Relaxed point defects in Tl4Sn5S12 (P-1)

Each is one defect in a periodic cell, named by the atoms that it adds and removes. Nearby atoms may have rearranged, and its site needn't be the most stable one. Unless it was free, the lattice is the bulk crystal's, which may come from another functional.

One interstitial Sn atom (S48Sn21Tl16, charge +2), loosely relaxed in r2SCAN+rVV10:
85
Lattice="-3.7258 -8.8781 -0.0158 -10.971 8.8796 -0.0128 0.0303 4.7343 -16.3965" pbc="T T T"
S -11.965 6.216 -16.281
S -4.608 6.201 -16.327
S -4.602 -2.696 -16.177
S -8.254 6.176 -16.234
Sn -6.477 -1.135 -15.594
Sn -10.093 7.741 -15.555
Sn -6.425 7.773 -15.557
Sn -2.808 -1.068 -15.469
S -8.289 0.588 -15.033
S -11.893 9.489 -14.972
S -4.684 0.635 -14.919
S -8.272 9.486 -14.934
Tl -8.169 3.806 -14.21
Tl -4.498 4.138 -14.119
Tl -11.89 4.213 -14.056
Tl -0.807 3.878 -13.99
S -6.361 -2.168 -13.209
S -9.975 6.72 -13.177
S -6.552 6.744 -13.166
S -2.91 -2.035 -13.082
Sn -8.308 -1.409 -12.038
S -8.102 0.994 -11.976
Sn -11.879 7.611 -12.024
S -11.647 9.989 -11.913
Tl -4.84 0.405 -11.793
Tl -8.561 9.728 -11.754
S -6.045 3.409 -11.214
S -9.77 3.709 -11.161
S -13.577 3.682 -11.077
S -2.302 3.925 -11.05
Sn -7.653 5.304 -10.62
Tl -4.217 -2.672 -9.852
S -8.429 -2.194 -9.756
Sn -4.288 4.266 -9.793
Sn -11.7 4.361 -9.808
Sn -8.332 1.84 -9.675
Sn -0.918 2.257 -9.653
S -11.865 6.816 -9.726
S -10.435 0.75 -9.051
S -2.936 0.893 -9.075
S -6.428 0.718 -8.596
Tl -9.082 7.132 -8.495
S -10.086 9.846 -8.545
S -8.034 3.838 -8.224
S -4.467 -4.912 -7.852
S -11.519 3.99 -7.459
S -4.29 3.925 -7.437
Sn -6.278 2.517 -6.869
S -2.769 -1.997 -6.78
Sn -13.56 2.695 -6.81
S -6.379 6.821 -6.77
Sn -10.202 0.383 -6.687
Sn -2.834 0.453 -6.726
Tl -6.632 -1.443 -6.364
Tl -10.404 7.618 -5.718
S -8.296 1.115 -5.495
S -4.79 0.976 -5.425
S -12.083 1.059 -5.37
S -1.014 1.189 -5.368
Tl -6.056 -4.931 -4.867
S -6.685 3.66 -4.653
Tl -9.826 3.838 -4.72
S -2.838 -5.169 -4.529
Sn -2.826 -2.775 -4.501
Sn -6.442 6.028 -4.491
S -8.196 -2.084 -3.392
S -4.758 -1.999 -3.319
S -11.875 6.885 -3.291
S -8.356 6.876 -3.306
Tl -2.824 0.558 -2.46
Tl -6.516 0.845 -2.546
Tl -10.138 0.499 -2.438
Tl -13.86 0.899 -2.388
S -6.435 -4.801 -1.592
S -10.091 4.086 -1.567
S -2.835 -4.774 -1.47
S -6.475 4.096 -1.54
Sn -8.312 -3.104 -1.045
Sn -4.635 -3.031 -0.948
Sn -11.936 5.791 -0.94
Sn -8.272 5.828 -0.932
S -6.506 -1.474 -0.344
S -10.107 7.405 -0.292
S -10.121 -1.514 -0.223
S -2.778 -1.492 -0.19

One interstitial Sn atom (S48Sn21Tl16, charge +3, atomic moments summing to 0.7 μB), loosely relaxed in r2SCAN+rVV10:
85
Lattice="-3.7258 -8.8781 -0.0158 -10.971 8.8796 -0.0128 0.0303 4.7343 -16.3965" pbc="T T T"
S -11.983 6.222 -16.272
S -4.627 6.196 -16.271
S -4.623 -2.691 -16.153
S -8.27 6.179 -16.227
Sn -6.492 -1.124 -15.569
Sn -10.111 7.754 -15.564
Sn -2.823 -1.057 -15.467
Sn -6.452 7.772 -15.545
S -8.316 0.583 -15.013
S -11.91 9.503 -14.979
S -4.694 0.649 -14.911
S -8.283 9.49 -14.928
Tl -8.158 3.818 -14.218
Tl -4.473 4.116 -14.09
Tl -11.862 4.215 -14.055
Tl -0.784 3.888 -14.003
S -6.375 -2.148 -13.163
S -9.982 6.741 -13.187
S -2.927 -2.008 -13.061
S -6.603 6.714 -13.093
Sn -8.342 -1.405 -12.023
S -8.181 1.006 -11.968
Sn -11.879 7.623 -12.033
S -11.622 10.005 -11.932
Tl -4.849 0.413 -11.802
Tl -8.545 9.67 -11.788
S -6.067 3.433 -11.171
S -13.517 3.676 -11.082
S -9.688 3.818 -11.149
S -2.297 3.935 -11.056
Sn -7.605 5.298 -10.471
Tl -4.205 -2.683 -9.883
Sn -4.26 4.257 -9.77
Sn -11.668 4.381 -9.796
Sn -8.309 1.822 -9.658
Sn -0.913 2.24 -9.681
S -4.81 6.662 -9.726
S -11.853 6.837 -9.724
S -10.435 0.783 -9.06
S -2.936 0.887 -9.1
S -6.398 0.71 -8.612
Tl -9.106 7.22 -8.595
S -10.046 9.844 -8.578
S -8.014 3.846 -8.207
S -4.447 -4.946 -7.883
S -11.511 3.973 -7.454
S -4.276 3.931 -7.418
Sn -6.241 2.486 -6.852
S -2.756 -2.026 -6.8
Sn -2.809 0.421 -6.752
Sn -13.555 2.678 -6.801
S -6.445 6.819 -6.792
Sn -10.2 0.384 -6.696
Tl -6.632 -1.462 -6.355
Tl -10.377 7.561 -5.784
S -8.29 1.11 -5.515
S -4.762 0.94 -5.438
S -12.099 1.026 -5.385
S -0.972 1.132 -5.406
Tl -6.058 -4.964 -4.818
S -6.656 3.649 -4.652
Tl -9.798 3.861 -4.725
S -2.828 -5.174 -4.53
Sn -2.828 -2.778 -4.508
Sn -6.45 6.028 -4.501
S -8.199 -2.091 -3.412
S -4.771 -2.016 -3.333
S -11.868 6.904 -3.326
S -8.371 6.867 -3.322
Tl -10.142 0.509 -2.454
Tl -2.824 0.564 -2.456
Tl -6.512 0.841 -2.529
Tl -13.87 0.929 -2.377
S -6.456 -4.811 -1.578
S -10.103 4.095 -1.573
S -2.844 -4.765 -1.472
S -6.483 4.098 -1.532
Sn -8.32 -3.102 -1.048
Sn -11.94 5.804 -0.952
Sn -4.647 -3.035 -0.949
Sn -8.282 5.835 -0.935
S -6.512 -1.475 -0.345
S -10.114 7.416 -0.292
S -10.128 -1.509 -0.236
S -2.788 -1.484 -0.205

S in place of one Tl atom (S49Sn20Tl15, charge +3), loosely relaxed in r2SCAN+rVV10:
84
Lattice="-3.7258 -8.8781 -0.0158 -10.971 8.8796 -0.0128 0.0303 4.7343 -16.3965" pbc="T T T"
S -11.886 6.27 -16.253
S -4.501 6.253 -16.292
S -8.154 6.22 -16.188
S -4.512 -2.619 -16.109
Sn -10 7.802 -15.557
Sn -6.391 -1.077 -15.512
Sn -6.327 7.826 -15.518
Sn -2.696 -0.995 -15.397
S -8.195 0.645 -14.967
S -11.78 9.557 -14.953
S -4.583 0.703 -14.877
S -8.177 9.546 -14.915
Tl -11.92 4.259 -14.061
Tl -8.12 3.923 -14.026
Tl -0.776 3.945 -14.046
Tl -4.418 4.205 -14.05
S -9.895 6.781 -13.183
S -6.305 -2.106 -13.135
S -6.469 6.799 -13.146
S -2.839 -1.956 -13.005
Sn -8.254 -1.328 -11.986
Sn -11.788 7.659 -12.006
S -8.29 1.099 -11.919
Tl -8.183 9.377 -11.87
S -11.556 10.061 -11.86
Tl -5.051 0.586 -11.689
S -6.007 3.557 -11.215
S -10.229 3.546 -11.137
S -2.214 3.991 -10.718
S -13.993 4.018 -10.623
Tl -7.988 5.958 -10.326
S -4.529 -3.577 -9.964
S -8.302 -2.043 -9.666
Sn -11.742 4.602 -9.659
S -11.502 6.991 -9.674
Sn -8.551 1.973 -9.614
Sn -4.53 4.412 -9.632
Sn -0.973 1.811 -9.496
S -3.113 0.658 -9.243
S -10.559 0.751 -8.951
S -6.607 0.767 -8.63
S -10.031 9.683 -8.367
S -8.202 3.847 -8.077
S -4.858 -5.502 -7.378
S -4.382 3.782 -7.355
S -11.592 4.127 -7.321
Sn -3.213 0.365 -6.884
S -2.612 -1.984 -6.751
Sn -6.487 2.486 -6.834
Sn -13.372 2.587 -6.705
S -6.62 6.7 -6.74
Tl -6.838 -1.481 -6.636
Sn -10.278 0.248 -6.641
Tl -10.139 7.25 -6.284
S -1.508 1.877 -5.932
S -5.067 0.737 -5.473
S -8.385 1.007 -5.444
S -12.157 0.92 -5.268
Tl -9.725 3.764 -4.662
S -6.613 3.593 -4.556
S -2.947 -5.235 -4.5
Tl -6.396 -4.349 -4.532
Sn -2.753 -2.825 -4.478
Sn -6.439 5.985 -4.434
S -8.199 -2.037 -3.361
S -11.741 6.829 -3.404
S -4.65 -1.965 -3.282
S -8.327 6.888 -3.273
Tl -6.458 0.886 -2.456
Tl -10.086 0.532 -2.383
Tl -2.734 0.569 -2.398
Tl -13.821 0.942 -2.339
S -6.355 -4.738 -1.53
S -9.991 4.131 -1.545
S -6.364 4.162 -1.489
S -2.746 -4.72 -1.43
Sn -8.232 -3.031 -0.958
Sn -11.845 5.85 -0.995
Sn -4.547 -2.984 -0.887
Sn -8.18 5.895 -0.911
S -6.417 -1.415 -0.286
S -10.041 7.459 -0.282
S -10.053 -1.449 -0.152
S -2.67 -1.419 -0.211

S in place of one Tl atom (S49Sn20Tl15, charge +1), loosely relaxed in r2SCAN+rVV10:
84
Lattice="-3.7258 -8.8781 -0.0158 -10.971 8.8796 -0.0128 0.0303 4.7343 -16.3965" pbc="T T T"
S -4.562 6.262 -16.279
S -11.792 6.305 -16.204
S -8.181 6.254 -16.172
S -4.388 -2.812 -16.004
Sn -6.561 -0.982 -15.556
Sn -9.982 7.849 -15.477
Sn -6.393 7.854 -15.488
Sn -2.627 -1.013 -15.392
S -8.298 0.724 -15.01
S -11.815 9.614 -14.991
S -8.25 9.671 -14.955
S -4.629 0.561 -14.912
Tl -8.164 3.981 -13.991
Tl -4.538 4.261 -14.037
Tl -11.839 4.341 -13.92
Tl -0.885 3.706 -13.67
S -6.31 -2.139 -13.274
S -9.865 6.844 -13.1
S -6.46 6.88 -13.12
S -2.795 -2.025 -13.037
Sn -8.197 -1.269 -12.004
S -8.046 1.117 -11.944
Sn -11.801 7.607 -11.895
S -11.675 9.994 -11.866
Tl -8.52 9.871 -11.577
Tl -4.921 0.983 -11.55
S -6.328 3.741 -11.057
S -9.862 3.782 -11.069
S -13.668 3.747 -10.995
S -2.51 3.777 -11.005
Tl -8.011 6.167 -10.013
Tl -4.363 -2.744 -9.916
S -8.106 -2.025 -9.722
Sn -8.341 2.177 -9.663
Sn -11.763 4.378 -9.72
Sn -4.463 4.412 -9.747
Sn -1.008 2.162 -9.576
S -11.712 6.822 -9.624
S -10.331 0.786 -9.087
S -2.982 0.747 -9.035
S -6.468 0.875 -8.636
S -10.087 9.741 -8.598
S -8.183 3.893 -7.885
S -4.574 -5.02 -7.81
S -11.67 3.944 -7.381
S -4.332 3.968 -7.418
S -2.935 -2.138 -6.793
Sn -13.656 2.539 -6.797
Sn -6.327 2.572 -6.835
S -6.475 6.81 -6.821
Sn -2.886 0.306 -6.694
Sn -10.233 0.38 -6.74
Tl -6.667 -1.4 -6.469
Tl -10.271 7.477 -6.426
S -8.338 1.053 -5.461
S -12.157 0.917 -5.416
S -4.821 0.96 -5.421
S -0.994 0.958 -5.422
Tl -6.111 -5.158 -4.898
Tl -9.707 3.821 -4.899
S -6.585 3.656 -4.57
S -2.983 -5.322 -4.509
Sn -2.836 -2.942 -4.524
Sn -6.412 6.042 -4.543
S -8.153 -2.101 -3.427
S -11.834 6.726 -3.409
S -4.727 -2.08 -3.309
S -8.329 6.89 -3.32
Tl -2.737 0.418 -2.601
Tl -6.546 0.771 -2.559
Tl -10.404 0.663 -2.518
S -6.398 -4.828 -1.561
S -6.354 4.079 -1.524
S -10.018 4.178 -1.538
S -2.833 -4.871 -1.442
S -14.54 0.354 -1.192
Sn -8.258 -3.03 -1.061
Sn -12.006 5.74 -1.073
Sn -8.105 5.802 -1.049
Sn -4.608 -3.06 -0.944
S -10.097 -1.455 -0.286
S -6.447 -1.471 -0.299
S -10.211 7.493 -0.261
S -2.771 -1.516 -0.202

S in place of one Tl atom (S49Sn20Tl15, charge +2, atomic moments summing to 0.6 μB), loosely relaxed in r2SCAN+rVV10:
84
Lattice="-3.7258 -8.8781 -0.0158 -10.971 8.8796 -0.0128 0.0303 4.7343 -16.3965" pbc="T T T"
S -11.892 6.268 -16.275
S -4.502 6.257 -16.293
S -8.146 6.219 -16.206
S -4.519 -2.622 -16.108
Sn -10 7.792 -15.572
Sn -6.393 -1.07 -15.508
Sn -6.328 7.827 -15.517
Sn -2.701 -0.996 -15.405
S -8.201 0.652 -14.969
S -11.78 9.56 -14.983
S -4.584 0.707 -14.871
S -8.181 9.54 -14.912
Tl -11.929 4.266 -14.062
Tl -8.122 3.922 -14.012
Tl -0.775 3.918 -14.032
Tl -4.42 4.218 -14.037
S -9.892 6.719 -13.227
S -6.46 6.792 -13.155
S -6.306 -2.097 -13.141
S -2.826 -1.974 -13.032
Sn -8.253 -1.332 -11.973
Sn -11.765 7.618 -12.021
S -8.286 1.089 -11.917
S -11.463 9.982 -11.902
Tl -8.221 9.363 -11.85
Tl -5.038 0.614 -11.632
S -6.019 3.561 -11.203
S -10.19 3.553 -11.14
S -2.267 4.111 -10.836
S -13.935 4.059 -10.725
Tl -7.978 5.961 -10.301
S -4.51 -3.565 -10.038
S -8.384 -2.053 -9.663
Sn -11.75 4.573 -9.669
S -11.452 6.958 -9.693
Sn -8.562 1.988 -9.618
Sn -4.485 4.391 -9.645
Sn -0.939 1.845 -9.528
S -3.095 0.611 -9.226
S -10.584 0.788 -8.949
S -6.617 0.773 -8.648
S -10.059 9.609 -8.273
S -8.212 3.852 -8.06
S -4.38 3.784 -7.351
S -11.634 4.122 -7.325
S -4.861 -5.501 -7.224
Sn -3.189 0.388 -6.87
Sn -6.481 2.486 -6.842
S -2.609 -1.977 -6.73
Tl -6.839 -1.477 -6.666
Sn -13.409 2.575 -6.697
S -6.629 6.717 -6.738
Sn -10.299 0.268 -6.642
Tl -10.154 7.257 -6.306
S -1.55 1.879 -5.78
S -5.086 0.726 -5.49
S -8.389 1.011 -5.454
S -12.133 0.949 -5.23
Tl -9.753 3.764 -4.698
S -6.622 3.6 -4.562
S -2.883 -5.238 -4.456
Tl -6.367 -4.331 -4.548
Sn -2.748 -2.831 -4.472
Sn -6.445 5.99 -4.435
S -8.205 -2.028 -3.358
S -11.743 6.837 -3.386
S -4.641 -1.955 -3.27
S -8.324 6.896 -3.261
Tl -6.453 0.897 -2.47
Tl -10.087 0.535 -2.391
Tl -2.737 0.553 -2.397
Tl -13.839 0.951 -2.352
S -9.978 4.126 -1.558
S -6.359 -4.735 -1.53
S -6.364 4.166 -1.49
S -2.764 -4.728 -1.428
Sn -8.234 -3.028 -0.957
Sn -11.846 5.837 -0.998
Sn -4.55 -2.983 -0.879
Sn -8.18 5.896 -0.908
S -6.418 -1.412 -0.288
S -10.044 7.457 -0.285
S -2.671 -1.427 -0.202
S -10.053 -1.446 -0.147

S in place of one Sn atom (S49Sn19Tl16, charge +2), loosely relaxed in r2SCAN+rVV10:
84
Lattice="-3.7258 -8.8781 -0.0158 -10.971 8.8796 -0.0128 0.0303 4.7343 -16.3965" pbc="T T T"
S -11.965 6.207 -16.284
S -4.581 -2.725 -16.171
S -4.577 6.226 -16.231
S -8.2 6.204 -16.145
Sn -6.43 -1.113 -15.557
Sn -10.076 7.756 -15.576
Sn -6.392 7.816 -15.43
Sn -2.791 -1.273 -15.235
S -11.986 9.435 -15.089
S -8.217 0.629 -14.988
S -4.54 0.579 -15.018
S -8.286 9.523 -14.887
Tl -0.897 3.765 -14.014
Tl -8.157 3.914 -13.971
Tl -11.85 4.162 -14.037
Tl -4.546 4.244 -14.003
S -6.317 -2.111 -13.162
S -9.962 6.689 -13.207
S -6.5 6.839 -13.048
S -2.867 -2.112 -12.908
Sn -8.232 -1.293 -11.96
S -8.183 1.111 -11.909
Sn -11.783 7.536 -11.908
S -11.447 9.9 -11.902
Tl -8.21 9.7 -11.764
Tl -5.029 1.029 -11.539
S -9.949 3.713 -11.028
S -6.352 3.729 -11.026
S -13.79 3.751 -11.029
S -2.518 3.81 -11.022
Tl -4.524 -2.59 -10.166
Tl -8.041 6.069 -9.955
Sn -1.003 2.232 -9.77
Sn -11.867 4.382 -9.783
S -8.104 -2.052 -9.671
Sn -4.495 4.392 -9.72
Sn -8.429 2.063 -9.597
S -11.75 6.813 -9.6
S -10.392 0.705 -8.963
S -2.882 0.779 -9.037
S -6.455 0.844 -8.67
S -10.099 9.978 -8.391
S -4.418 -5.038 -7.796
S -8.273 3.788 -7.837
S -11.965 3.767 -7.426
S -4.319 3.907 -7.404
S -13.779 2.695 -7.125
Sn -6.343 2.498 -6.806
S -6.576 6.723 -6.761
S -2.771 -2.073 -6.744
Sn -2.804 0.412 -6.656
Sn -10.217 0.281 -6.605
Tl -6.604 -1.434 -6.504
Tl -10.13 7.699 -6.053
S -8.208 0.922 -5.477
S -4.828 0.889 -5.455
S -11.966 1.083 -5.243
S -1.085 1.169 -5.246
Tl -6.215 -4.957 -4.772
Tl -9.771 3.654 -4.842
S -6.559 3.583 -4.531
Sn -6.443 5.966 -4.48
Sn -2.796 -2.597 -4.417
S -2.817 -5.014 -3.862
S -8.193 -2.117 -3.38
S -4.778 -1.883 -3.303
S -8.324 6.85 -3.253
S -11.758 6.965 -3.339
Tl -10.071 0.446 -2.546
Tl -13.806 0.716 -2.47
Tl -6.521 0.905 -2.469
Tl -2.84 0.661 -2.446
S -2.787 -4.705 -1.842
S -6.423 -4.798 -1.593
S -10.037 4.092 -1.575
S -6.43 4.092 -1.442
Sn -11.837 5.86 -1.051
Sn -8.3 -3.076 -0.997
Sn -4.679 -2.977 -0.987
Sn -8.217 5.839 -0.902
S -6.497 -1.462 -0.266
S -10.099 -1.494 -0.17
S -2.755 -1.537 -0.244
S -10.071 7.41 -0.229

S in place of one Sn atom (S49Sn19Tl16, charge +1, atomic moments summing to 0.6 μB), loosely relaxed in r2SCAN+rVV10:
84
Lattice="-3.7258 -8.8781 -0.0158 -10.971 8.8796 -0.0128 0.0303 4.7343 -16.3965" pbc="T T T"
S -11.975 6.195 -16.288
S -4.583 -2.731 -16.167
S -4.583 6.212 -16.235
S -8.197 6.183 -16.147
Sn -6.438 -1.122 -15.56
Sn -10.078 7.735 -15.578
Sn -6.4 7.804 -15.42
Sn -2.794 -1.279 -15.219
S -11.99 9.429 -15.104
S -8.224 0.62 -14.987
S -4.549 0.58 -15.034
S -8.298 9.502 -14.874
Tl -0.894 3.749 -13.979
Tl -8.158 3.885 -13.963
Tl -11.858 4.169 -14.005
Tl -4.541 4.253 -13.977
S -6.312 -2.125 -13.166
S -9.976 6.654 -13.219
S -6.49 6.812 -13.045
S -2.877 -2.098 -12.891
Sn -8.224 -1.294 -11.966
S -8.149 1.099 -11.898
Sn -11.777 7.568 -11.93
S -11.499 9.923 -11.924
Tl -8.364 9.802 -11.628
Tl -5.01 1.035 -11.525
S -9.89 3.723 -11.031
S -6.37 3.731 -11.001
S -13.709 3.793 -11.04
S -2.564 3.809 -11.041
Tl -4.503 -2.674 -10.085
Tl -8.009 6.111 -9.948
Sn -11.81 4.449 -9.809
S -8.136 -2.028 -9.667
Sn -1.056 2.212 -9.711
Sn -4.491 4.417 -9.729
Sn -8.413 2.097 -9.594
S -11.644 6.875 -9.618
S -10.376 0.728 -8.954
S -2.959 0.713 -9.035
S -6.447 0.867 -8.665
S -10.053 9.948 -8.404
S -8.272 3.828 -7.822
S -4.437 -4.947 -7.729
S -11.947 3.774 -7.468
S -4.322 3.908 -7.415
S -13.771 2.727 -7.177
S -2.786 -2.07 -6.76
Sn -6.352 2.524 -6.801
S -6.535 6.737 -6.76
Sn -2.833 0.397 -6.669
Sn -10.224 0.301 -6.591
Tl -6.589 -1.412 -6.496
Tl -10.134 7.78 -6.101
S -8.196 0.935 -5.484
S -4.832 0.918 -5.44
S -11.916 1.07 -5.152
S -1.112 1.133 -5.243
Tl -6.155 -5.005 -4.877
Tl -9.795 3.728 -4.891
S -6.582 3.597 -4.524
Sn -6.444 5.978 -4.479
Sn -2.797 -2.64 -4.447
S -2.831 -5.039 -3.869
S -8.195 -2.108 -3.375
S -11.749 6.914 -3.376
S -4.768 -1.896 -3.331
S -8.329 6.829 -3.237
Tl -10.058 0.469 -2.565
Tl -13.824 0.679 -2.466
Tl -2.863 0.653 -2.488
Tl -6.527 0.891 -2.469
S -2.79 -4.746 -1.849
S -6.434 -4.81 -1.602
S -10.023 4.065 -1.58
S -6.426 4.071 -1.438
Sn -11.843 5.824 -1.072
Sn -8.307 -3.084 -0.996
Sn -4.681 -3 -1.012
Sn -8.209 5.817 -0.884
S -2.756 -1.56 -0.271
S -6.489 -1.478 -0.271
S -10.1 -1.505 -0.158
S -10.083 7.377 -0.229

Tl in place of one S atom (S47Sn20Tl17, charge +1), loosely relaxed in r2SCAN+rVV10:
84
Lattice="-3.7258 -8.8781 -0.0158 -10.971 8.8796 -0.0128 0.0303 4.7343 -16.3965" pbc="T T T"
S -11.9 6.207 -16.273
S -4.573 6.198 -16.22
S -4.552 -2.718 -16.128
S -8.167 6.166 -16.14
Sn -10.027 7.739 -15.552
Sn -6.408 -1.153 -15.535
Sn -2.751 -1.068 -15.476
Sn -6.378 7.788 -15.426
S -8.21 0.581 -14.954
S -11.833 9.473 -14.974
S -4.632 0.608 -14.861
S -8.235 9.503 -14.868
Tl -11.895 4.218 -14.067
Tl -0.814 3.765 -14.047
Tl -8.175 3.857 -14.005
Tl -4.576 4.163 -14.025
S -6.391 -2.233 -13.181
S -9.922 6.66 -13.196
S -2.828 -2.059 -13.069
S -6.527 6.837 -13.006
Sn -11.793 7.526 -11.985
Sn -8.251 -1.332 -11.939
S -8.055 1.051 -11.883
S -11.457 9.899 -11.924
Tl -8.289 9.737 -11.749
Tl -4.829 0.948 -11.52
S -2.623 3.504 -11.075
S -9.932 3.653 -11.014
S -6.381 3.691 -10.97
S -13.77 3.756 -10.964
Tl -4.774 -2.771 -10.706
Tl -8.111 6.076 -10.001
Sn -0.786 2.101 -9.698
Sn -11.814 4.3 -9.692
Sn -4.456 4.311 -9.741
S -11.621 6.767 -9.689
S -8.039 -2.134 -9.646
Sn -8.326 2.091 -9.613
S -10.328 0.724 -9.016
S -2.741 0.654 -8.934
S -6.423 0.833 -8.595
S -9.942 9.845 -8.462
Tl -3.212 -2.169 -7.854
S -4.842 -5.146 -7.764
S -8.291 3.757 -7.793
S -4.448 3.88 -7.337
S -12.061 4.282 -7.325
Sn -2.832 1.867 -6.859
Sn -10.231 0.282 -6.686
Sn -6.517 2.394 -6.652
S -6.592 6.722 -6.742
Sn -13.831 2.537 -6.564
Tl -6.629 -1.409 -6.516
Tl -10.316 7.583 -6.297
S -4.678 0.94 -5.53
S -8.279 0.828 -5.398
S -1.044 1.086 -5.384
S -12.038 1.068 -5.303
Sn -2.724 -2.554 -4.761
Tl -9.981 3.793 -4.789
S -2.976 -5.049 -4.456
Tl -6.035 -4.45 -4.452
S -6.74 3.585 -4.461
Sn -6.479 5.962 -4.441
S -8.183 -2.174 -3.378
S -11.801 6.849 -3.265
S -4.659 -2.02 -3.221
S -8.327 6.895 -3.233
Tl -2.777 0.464 -2.452
Tl -6.406 0.737 -2.45
Tl -13.894 0.817 -2.473
Tl -10.095 0.478 -2.381
S -10.011 4.071 -1.552
S -6.409 -4.83 -1.536
S -2.792 -4.781 -1.44
S -6.414 4.084 -1.427
Sn -8.276 -3.116 -0.963
Sn -11.88 5.799 -0.985
Sn -4.591 -3.038 -0.877
Sn -8.227 5.828 -0.89
S -6.484 -1.496 -0.253
S -10.073 -1.521 -0.156
S -10.056 7.406 -0.23
S -2.737 -1.505 -0.115

Tl in place of one S atom (S47Sn20Tl17, charge +3), loosely relaxed in r2SCAN+rVV10:
84
Lattice="-3.7258 -8.8781 -0.0158 -10.971 8.8796 -0.0128 0.0303 4.7343 -16.3965" pbc="T T T"
S -11.966 6.207 -16.203
S -4.528 6.27 -16.215
S -4.547 -2.643 -16.101
S -8.164 6.177 -16.137
Sn -6.409 -1.083 -15.482
Sn -10.038 7.724 -15.512
Sn -6.37 7.813 -15.402
Sn -2.767 -1.169 -15.202
S -11.911 9.464 -15.04
S -8.211 0.653 -14.9
S -4.542 0.671 -14.89
S -8.272 9.504 -14.848
Tl -0.873 3.791 -14.096
Tl -11.903 4.188 -13.963
Tl -4.527 4.291 -13.989
Tl -8.158 3.916 -13.899
S -9.955 6.616 -13.167
S -6.311 -2.064 -13.093
S -6.484 6.83 -13.027
S -2.858 -2.053 -12.864
S -11.44 9.897 -12.049
Sn -8.251 -1.24 -11.926
S -8.221 1.149 -11.852
Sn -11.757 7.531 -11.881
Tl -8.202 9.891 -11.657
Tl -4.984 0.978 -11.614
S -2.547 3.68 -11.145
S -6.405 3.74 -11.01
S -13.774 3.804 -10.934
S -9.963 3.787 -10.898
Tl -4.702 -2.706 -10.328
Tl -8.024 6.18 -10.028
Sn -0.834 2.081 -9.851
Sn -4.443 4.365 -9.839
S -8.125 -2.079 -9.651
Sn -8.336 2.212 -9.575
Sn -11.882 4.333 -9.568
S -11.701 6.792 -9.558
S -2.872 0.692 -9.165
S -10.303 0.834 -8.918
S -9.905 9.705 -8.765
S -6.448 0.911 -8.583
S -4.751 -5.284 -7.833
S -8.209 3.905 -7.758
S -4.378 3.923 -7.454
Tl -2.768 -1.663 -7.183
S -12.084 4.129 -7.187
Sn -2.789 1.874 -7.048
Sn -13.741 2.241 -6.791
Sn -6.453 2.499 -6.669
S -6.397 6.821 -6.682
Tl -6.66 -1.371 -6.6
Sn -10.115 0.393 -6.608
Tl -9.903 7.327 -6.647
S -1.072 0.528 -5.861
S -4.574 1.031 -5.592
S -12.085 0.974 -5.328
S -8.195 0.981 -5.306
S -3.743 -5.707 -4.662
Tl -9.698 3.882 -4.737
S -6.406 3.685 -4.45
Tl -6.752 -4.45 -4.431
Sn -6.459 6.087 -4.38
Sn -2.887 -3.676 -3.796
S -11.798 6.375 -3.645
S -4.691 -2.143 -3.385
S -8.216 -1.983 -3.253
S -8.4 6.856 -3.222
Tl -2.634 0.279 -3.038
Tl -13.873 0.904 -2.384
Tl -6.337 0.948 -2.368
Tl -10.132 0.536 -2.316
S -2.792 -4.755 -1.573
S -6.391 -4.726 -1.48
S -9.998 4.025 -1.521
S -6.383 4.136 -1.389
Sn -11.836 5.755 -1.035
Sn -8.283 -3.017 -0.864
Sn -4.634 -2.945 -0.841
Sn -8.22 5.826 -0.846
S -2.674 -1.474 -0.355
S -10.112 7.384 -0.296
S -6.457 -1.39 -0.214
S -10.128 -1.468 -0.088

Tl in place of one S atom (S47Sn20Tl17, charge -1), loosely relaxed in r2SCAN+rVV10:
84
Lattice="-3.7258 -8.8781 -0.0158 -10.971 8.8796 -0.0128 0.0303 4.7343 -16.3965" pbc="T T T"
S -4.648 6.211 -16.339
S -4.584 -2.716 -16.217
S -11.952 6.201 -16.25
S -8.23 6.171 -16.112
Sn -6.474 -1.177 -15.602
Sn -2.797 -1.098 -15.463
Sn -10.086 7.755 -15.521
Sn -6.446 7.816 -15.467
S -8.28 0.592 -14.988
S -11.913 9.484 -14.963
S -4.697 0.588 -14.927
S -8.305 9.531 -14.871
Tl -4.634 4.326 -14.056
Tl -0.805 3.888 -14.002
Tl -11.855 4.22 -14.005
Tl -8.081 3.616 -13.828
S -6.388 -2.385 -13.333
S -9.975 6.724 -13.144
S -6.461 6.927 -13.076
S -2.917 -2.027 -13.041
Sn -8.115 -1.204 -12.121
Sn -11.874 7.578 -11.957
S -7.365 1.002 -11.892
Tl -4.304 1.277 -11.936
S -11.794 9.977 -11.878
Tl -8.626 9.737 -11.472
S -9.914 3.613 -11.092
S -13.671 3.668 -11.004
S -2.379 3.919 -10.986
S -6.124 3.723 -10.808
Tl -7.929 6.15 -9.966
Tl -4.209 -2.762 -9.919
S -8.257 -1.876 -9.789
Sn -11.764 4.323 -9.729
Sn -4.273 4.583 -9.65
S -11.773 6.775 -9.677
Sn -0.996 2.22 -9.589
Sn -8.511 2.346 -9.369
Tl -6.188 0.316 -9.104
S -10.557 0.79 -8.971
S -3.058 0.899 -8.931
S -10.183 9.694 -8.599
S -4.575 -5.007 -7.778
S -8.469 4.279 -7.702
S -11.758 3.934 -7.38
S -4.219 4.419 -7.294
Sn -6.306 2.87 -6.968
S -2.881 -2.119 -6.772
Sn -13.719 2.495 -6.773
Sn -10.319 0.331 -6.668
S -6.704 6.798 -6.737
Sn -2.851 0.317 -6.605
Tl -10.187 7.323 -6.398
Tl -6.536 -1.44 -5.964
S -8.343 0.992 -5.559
S -0.903 0.969 -5.399
S -12.186 1 -5.32
S -4.654 1.019 -5.261
Tl -9.68 3.718 -4.963
Tl -6.259 -5.229 -4.883
S -6.535 3.663 -4.57
S -3.044 -5.253 -4.505
Sn -2.836 -2.892 -4.481
Sn -6.503 6.03 -4.466
S -8.248 -2.065 -3.353
S -11.84 6.771 -3.359
S -4.718 -2.002 -3.259
S -8.375 6.893 -3.23
Tl -2.794 0.449 -2.507
Tl -10.153 0.474 -2.458
Tl -13.874 0.843 -2.49
Tl -6.569 0.931 -2.491
S -6.463 -4.819 -1.583
S -2.839 -4.797 -1.453
S -10.08 4.07 -1.522
S -6.493 4.095 -1.473
Sn -8.323 -3.11 -0.98
Sn -11.946 5.778 -0.977
Sn -4.659 -3.06 -0.909
Sn -8.281 5.835 -0.879
S -6.52 -1.489 -0.308
S -10.14 7.402 -0.273
S -10.124 -1.512 -0.162
S -2.796 -1.529 -0.147
